Relaxed structures: C2/m BaBiO3(10-1) on F-43m InP(110)

1 cell of BaBiO3(10-1) on 2 of InP(110), with [010] along [001]; the film is strained by −3.8% and −4.0% in the plane and +3.3% along its normal. The learned potential PET-MAD placed the film on the substrate, for up to three pairs of terminations. DFT then relaxed up to 6 Å on each side of the interface, with the rest of the substrate held and the rest of the film rigid, and the same atoms of each slab alone.

The interface (16 Ba, 16 Bi, 22 In, 48 O and 22 P atoms), relaxed in r2SCAN+rVV10:
124
Lattice="0 5.886 0 -8.3241 0 0 0 0 61.44" pbc="T T F"
P -6.245 4.235 6.907
P -2.083 4.235 6.907
In -4.165 5.468 7.568
In -0.003 5.468 7.568
In -6.24 2.93 9.127
In -2.079 2.93 9.127
P -8.322 1.466 9.227
P -4.16 1.466 9.227
P -6.242 4.383 11.261
P -2.08 4.383 11.261
In -8.322 5.865 11.321
In -4.16 5.865 11.321
P -4.162 1.472 13.367
P 0 1.472 13.367
In -6.243 2.943 13.367
In -2.081 2.943 13.367
In -4.162 0 15.448
In 0 0 15.448
P -6.243 4.415 15.448
P -2.081 4.415 15.448
P -4.162 1.472 17.529
P 0 1.472 17.529
In -6.243 2.943 17.529
In -2.081 2.943 17.529
In -4.162 0 19.61
In 0 0 19.61
P -6.243 4.415 19.61
P -2.081 4.415 19.61
P -4.162 1.472 21.691
P 0 1.472 21.691
In -6.243 2.943 21.691
In -2.081 2.943 21.691
In -0.044 5.85 23.73
In -4.13 0.019 23.785
P -6.236 4.447 23.757
P -2.103 4.386 23.787
In -6.294 2.841 25.718
P -0.104 1.501 25.752
P -4.138 1.508 25.872
In -2.108 3.103 26.003
In -8.218 5.834 27.699
In -3.764 0.184 27.983
P -6.508 3.982 27.975
P -1.906 4.386 28.202
O -5.086 4.441 28.384
O -7.06 3.014 29.025
O -4.185 0.969 29.825
Bi -6.378 0.714 30.679
Ba -4.193 3.518 30.841
Bi -2.004 0.821 30.966
Ba -8.321 3.703 31.318
O -0.015 0.626 31.697
O -5.995 4.942 31.811
O -2.411 4.983 31.966
O -5.861 1.987 32.222
O -2.541 1.995 32.613
O -0.071 3.353 33.764
Ba -4.299 0.737 34.18
Bi -6.256 3.69 34.224
Ba -0.062 0.769 34.329
Bi -2.179 3.689 34.274
O -4.203 3.237 34.872
O -6.638 2.265 35.734
O -6.625 5.14 35.749
O -1.778 2.219 35.922
O -1.785 5.23 35.903
O -4.117 0.718 36.895
Bi -6.278 0.771 37.427
Bi -2.117 0.769 37.428
Ba -4.188 3.717 37.435
Ba -0.043 3.709 37.415
O -0.114 0.799 37.953
O -2.446 2.197 38.949
O -2.459 5.208 38.933
O -5.93 2.287 39.102
O -5.923 5.162 39.122
O -8.261 3.661 40.094
Ba -4.187 0.766 40.614
Ba -0.008 0.774 40.635
Bi -6.261 3.712 40.627
Bi -2.099 3.714 40.627
O -4.259 3.742 41.152
O -6.604 2.265 42.132
O -6.591 5.14 42.148
O -1.743 2.219 42.321
O -1.75 5.23 42.301
O -4.082 0.718 43.294
Bi -6.243 0.771 43.826
Bi -2.082 0.769 43.826
Ba -4.153 3.717 43.834
Ba -0.008 3.709 43.813
O -0.08 0.799 44.351
O -2.411 2.197 45.347
O -2.424 5.208 45.331
O -5.895 2.287 45.5
O -5.888 5.162 45.52
O -8.227 3.661 46.493
Ba -8.298 0.774 47.033
Ba -4.152 0.766 47.013
Bi -6.227 3.712 47.025
Bi -2.064 3.714 47.025
O -4.224 3.742 47.551
O -6.569 2.265 48.53
O -6.556 5.14 48.546
O -1.708 2.219 48.719
O -1.716 5.23 48.699
O -4.038 0.823 49.706
Ba -8.309 3.727 50.147
Bi -2.041 0.794 50.224
Ba -4.068 3.765 50.213
Bi -6.196 0.827 50.284
O -0.041 0.773 50.701
O -6.05 2.701 51.532
O -2.344 2.292 51.688
O -2.435 5.228 51.705
O -5.967 5.604 52.488
O -0.018 3.891 52.722
Ba -0.035 0.827 53.364
Bi -6.193 3.744 53.353
Bi -1.987 3.779 53.382
O -4.054 3.661 53.559
Ba -3.771 0.844 53.716
O -1.814 5.396 54.547
O -1.732 2.202 54.573

The strained slab of C2/m BaBiO3(10-1) alone (16 Ba, 16 Bi and 48 O atoms), relaxed in r2SCAN+rVV10:
80
Lattice="0 5.886 0 -8.3241 0 0 0 0 38.4" pbc="T T F"
O -6.611 2.25 6.83
O -6.501 4.947 6.878
Ba -4.552 3.618 7.747
Bi -6.358 0.686 8.022
O -4.29 0.819 7.961
Bi -2.14 0.74 8.072
Ba -8.286 3.64 8.109
O -0.005 0.542 8.69
O -2.35 4.734 8.832
O -5.944 5.101 9.737
O -6.076 2.151 9.754
O -2.277 1.746 9.919
O -0.004 3.68 10.77
Ba -4.296 0.688 11.207
Bi -2.157 3.616 11.17
Bi -6.315 3.658 11.217
Ba -0.03 0.722 11.27
O -4.317 3.583 11.734
O -6.647 2.241 12.712
O -6.634 5.116 12.728
O -1.787 2.195 12.901
O -1.794 5.206 12.881
O -4.126 0.694 13.874
Bi -6.287 0.747 14.406
Bi -2.126 0.745 14.406
Ba -4.197 3.693 14.414
Ba -0.052 3.685 14.394
O -0.123 0.776 14.932
O -2.455 2.173 15.927
O -2.468 5.184 15.912
O -5.939 2.263 16.081
O -5.932 5.138 16.101
O -8.27 3.637 17.073
Ba -4.196 0.742 17.593
Ba -0.017 0.75 17.613
Bi -6.27 3.688 17.606
Bi -2.108 3.69 17.605
O -4.268 3.719 18.131
O -6.613 2.241 19.111
O -6.6 5.116 19.127
O -1.752 2.195 19.3
O -1.759 5.206 19.28
O -4.091 0.694 20.273
Bi -6.252 0.747 20.805
Bi -2.091 0.745 20.805
Ba -4.162 3.693 20.812
Ba -0.017 3.685 20.792
O -0.089 0.776 21.33
O -2.42 2.173 22.326
O -2.433 5.184 22.31
O -5.904 2.263 22.479
O -5.897 5.138 22.499
O -8.236 3.637 23.472
Ba -4.162 0.742 23.991
Ba -8.307 0.75 24.012
Bi -6.236 3.688 24.004
Bi -2.073 3.69 24.004
O -4.233 3.719 24.529
O -6.578 2.241 25.509
O -6.565 5.116 25.525
O -1.717 2.195 25.698
O -1.724 5.206 25.678
O -4.047 0.8 26.684
Ba -8.319 3.703 27.126
Bi -2.05 0.771 27.202
Ba -4.077 3.741 27.192
Bi -6.205 0.803 27.263
O -0.05 0.749 27.68
O -6.059 2.678 28.511
O -2.353 2.268 28.667
O -2.444 5.204 28.683
O -5.976 5.581 29.467
O -0.027 3.868 29.701
Ba -0.044 0.803 30.343
Bi -6.202 3.72 30.332
Bi -1.996 3.755 30.361
O -4.063 3.637 30.538
Ba -3.78 0.82 30.695
O -1.823 5.372 31.526
O -1.741 2.178 31.552

The interface (16 Ba, 16 Bi, 22 In, 48 O and 22 P atoms), relaxed in r2SCAN+rVV10:
124
Lattice="0 5.886 0 -8.3241 0 0 0 0 60.48" pbc="T T F"
P -6.245 4.235 6.535
P -2.083 4.235 6.535
In -4.165 5.468 7.196
In -0.003 5.468 7.196
In -6.24 2.93 8.755
In -2.079 2.93 8.755
P -8.322 1.466 8.855
P -4.16 1.466 8.855
P -6.242 4.383 10.889
P -2.08 4.383 10.889
In -8.322 5.865 10.949
In -4.16 5.865 10.949
P -4.162 1.472 12.995
P 0 1.472 12.995
In -6.243 2.943 12.995
In -2.081 2.943 12.995
In -4.162 0 15.076
In 0 0 15.076
P -6.243 4.415 15.076
P -2.081 4.415 15.076
P -4.162 1.472 17.157
P 0 1.472 17.157
In -6.243 2.943 17.157
In -2.081 2.943 17.157
In -4.162 0 19.238
In 0 0 19.238
P -6.243 4.415 19.238
P -2.081 4.415 19.238
P -4.162 1.472 21.319
P 0 1.472 21.319
In -6.243 2.943 21.319
In -2.081 2.943 21.319
In -4.159 0.016 23.411
P -6.231 4.417 23.408
P -2.092 4.407 23.415
In -0.002 5.857 23.365
P -0.001 1.486 25.4
P -4.165 1.498 25.501
In -6.254 2.957 25.505
In -2.07 2.957 25.519
In -8.126 0 27.409
In -4.301 5.799 27.471
P -2.049 4.495 27.585
P -6.255 4.188 27.709
O -7.532 1.264 29.006
O -2.14 3.639 28.955
O -4.357 0.631 29.474
Bi -6.47 0.032 30.397
Bi -2.201 0.075 30.446
Ba -4.392 3.037 30.398
Ba -0.176 2.975 30.582
O -0.182 5.605 31.191
O -2.573 1.581 31.888
O -2.802 4.576 31.907
O -6.112 1.5 31.97
O -6.05 4.372 32.237
O -0.115 2.84 33.196
Ba -4.372 0.039 33.644
Bi -2.293 2.983 33.634
Ba -0.171 0.005 33.721
Bi -6.425 2.944 33.659
O -4.423 2.795 34.194
O -6.762 1.527 35.174
O -6.776 4.402 35.159
O -1.922 1.437 35.328
O -1.915 4.449 35.347
O -4.254 0.063 36.32
Ba -0.18 2.959 36.84
Bi -6.415 0.01 36.852
Bi -2.254 0.012 36.852
Ba -4.325 2.95 36.86
O -0.252 5.868 37.378
O -2.596 1.459 38.358
O -2.583 4.47 38.374
O -6.06 1.506 38.547
O -6.067 4.38 38.527
O -0.074 3.006 39.519
Ba -4.324 0.016 40.039
Ba -0.145 0.007 40.059
Bi -6.399 2.955 40.052
Bi -2.236 2.953 40.052
O -4.396 2.925 40.577
O -6.728 1.527 41.573
O -6.741 4.402 41.557
O -1.887 1.437 41.726
O -1.88 4.449 41.746
O -4.219 0.063 42.719
Ba -0.145 2.959 43.238
Bi -6.38 0.01 43.251
Bi -2.219 0.012 43.251
Ba -4.29 2.95 43.258
O -0.217 5.868 43.776
O -2.561 1.459 44.756
O -2.548 4.47 44.772
O -6.025 1.506 44.945
O -6.032 4.38 44.925
O -0.04 3.006 45.918
Ba -4.29 0.016 46.438
Bi -2.201 2.953 46.45
Ba -0.111 0.007 46.458
Bi -6.364 2.955 46.45
O -4.362 2.925 46.976
O -6.693 1.527 47.971
O -6.706 4.402 47.955
O -1.853 1.437 48.124
O -1.846 4.449 48.144
O -4.162 0.066 49.118
Ba -4.133 2.938 49.596
Bi -6.321 5.857 49.626
Bi -2.173 0.009 49.673
Ba -0.145 2.93 49.673
O -0.155 0.007 50.092
O -6.096 3.954 50.951
O -2.44 1.615 51.108
O -2.48 4.505 51.165
O -6.096 1.062 51.694
O -0.004 2.646 52.439
Bi -6.287 2.878 52.705
Ba -0.103 5.651 52.734
Ba -4.198 5.634 53.041
Bi -2.172 2.587 53.052
O -4.357 2.595 53.349
O -2.039 0.766 53.941
O -6.468 4.483 53.917

The strained slab of C2/m BaBiO3(10-1) alone (16 Ba, 16 Bi and 48 O atoms), relaxed in r2SCAN+rVV10:
80
Lattice="0 5.886 0 -8.3241 0 0 0 0 38.4" pbc="T T F"
O -6.547 2.216 6.924
O -2.129 4.386 6.96
O -4.247 0.389 7.559
Bi -6.432 0.389 7.796
Ba -4.397 3.233 7.847
Ba -0.163 3.217 8.141
Bi -2.305 0.105 8.155
O -0.266 0.36 8.43
O -2.484 1.917 9.156
O -6.174 1.382 9.739
O -6.129 4.387 9.702
O -2.493 4.903 9.906
O -0.124 2.994 10.774
Ba -0.125 0.067 11.18
Bi -6.426 2.984 11.185
Bi -2.275 3.028 11.233
Ba -4.465 0.064 11.252
O -4.435 2.938 11.74
O -6.744 1.55 12.725
O -6.757 4.426 12.709
O -1.903 1.46 12.878
O -1.896 4.472 12.898
O -4.235 0.086 13.871
Bi -6.397 0.033 14.403
Bi -2.235 0.035 14.403
Ba -4.306 2.974 14.411
Ba -0.161 2.982 14.391
O -0.233 0.005 14.929
O -2.578 1.483 15.909
O -2.565 4.493 15.924
O -6.041 1.529 16.097
O -6.048 4.404 16.078
O -0.056 3.029 17.07
Ba -4.306 0.039 17.59
Ba -0.127 0.031 17.61
Bi -6.38 2.978 17.602
Bi -2.217 2.976 17.602
O -4.378 2.948 18.128
O -6.709 1.55 19.123
O -6.722 4.426 19.108
O -1.869 1.46 19.277
O -1.862 4.472 19.297
O -4.201 0.086 20.269
Bi -6.362 0.033 20.802
Bi -2.201 0.035 20.802
Ba -4.272 2.974 20.809
Ba -0.126 2.982 20.789
O -0.198 0.005 21.327
O -2.543 1.483 22.307
O -2.53 4.493 22.323
O -6.006 1.529 22.496
O -6.013 4.404 22.476
O -0.021 3.029 23.469
Ba -4.271 0.039 23.988
Ba -0.092 0.031 24.009
Bi -6.345 2.978 24.001
Bi -2.182 2.976 24.001
O -4.343 2.948 24.526
O -6.675 1.55 25.522
O -6.688 4.426 25.506
O -1.834 1.46 25.675
O -1.827 4.472 25.695
O -4.143 0.089 26.669
Ba -4.114 2.961 27.147
Bi -2.155 0.032 27.223
Ba -0.126 2.953 27.224
Bi -6.303 5.88 27.177
O -0.137 0.03 27.643
O -6.078 3.977 28.502
O -2.421 1.638 28.659
O -2.462 4.528 28.716
O -6.077 1.085 29.245
O -8.309 2.67 29.989
Bi -6.269 2.901 30.256
Ba -0.084 5.674 30.285
Bi -2.153 2.611 30.603
Ba -4.18 5.657 30.592
O -4.338 2.618 30.9
O -2.021 0.789 31.491
O -6.449 4.506 31.468
